Relaxed structures: Fm-3m NaCl(100) on Fm-3m AgCl(100)

1 cell of NaCl(100) on 1 of AgCl(100), with [01-1] along [011]; the film is strained by −0.9% and −0.9% in the plane and +0.6% along its normal. The learned potential PET-MAD placed the film on the substrate, for up to three pairs of terminations. DFT then relaxed up to 6 Å on each side of the interface, with the rest of the substrate held and the rest of the film rigid, and the same atoms of each slab alone.

The interface (8 Ag, 15 Cl and 7 Na atoms), relaxed in r2SCAN+rVV10:
30
Lattice="3.8906 0 0 0 3.8906 0 0 0 53.76" pbc="T T F"
Cl 0.009 0.025 7.386
Ag 1.954 1.965 7.596
Ag 0.022 0.02 10.166
Cl 1.968 1.969 10.295
Cl 0 0 13.014
Ag 1.945 1.945 13.014
Ag 0 0 15.765
Cl 1.945 1.945 15.765
Cl 0 0 18.516
Ag 1.945 1.945 18.516
Ag 0 0 21.267
Cl 1.945 1.945 21.267
Ag 1.963 1.926 24.015
Cl 0.015 3.873 24.036
Cl 1.943 1.938 26.791
Ag 3.887 3.885 26.788
Na 1.943 1.935 29.559
Cl 3.888 3.881 29.584
Cl 1.943 1.934 32.374
Na 3.889 3.879 32.368
Na 1.942 1.934 35.158
Cl 3.887 3.88 35.158
Cl 1.942 1.934 37.951
Na 3.887 3.88 37.951
Na 1.942 1.934 40.743
Cl 3.887 3.88 40.743
Cl 1.945 1.934 43.521
Na 0.007 3.884 43.552
Na 1.945 1.933 46.27
Cl 3.89 3.877 46.379

The strained slab of Fm-3m NaCl(100) alone (7 Cl and 7 Na atoms), relaxed in r2SCAN+rVV10:
14
Lattice="3.8906 0 0 0 3.8906 0 0 0 30.24" pbc="T T F"
Cl 3.89 3.879 6.696
Na 1.945 1.934 6.807
Cl 1.939 1.931 9.548
Na 3.885 3.876 9.51
Na 1.941 1.934 12.324
Cl 3.886 3.879 12.324
Cl 1.941 1.934 15.116
Na 3.886 3.879 15.116
Na 1.941 1.934 17.908
Cl 3.886 3.879 17.908
Cl 1.944 1.934 20.686
Na 0.006 3.884 20.717
Na 1.944 1.933 23.435
Cl 3.889 3.877 23.544
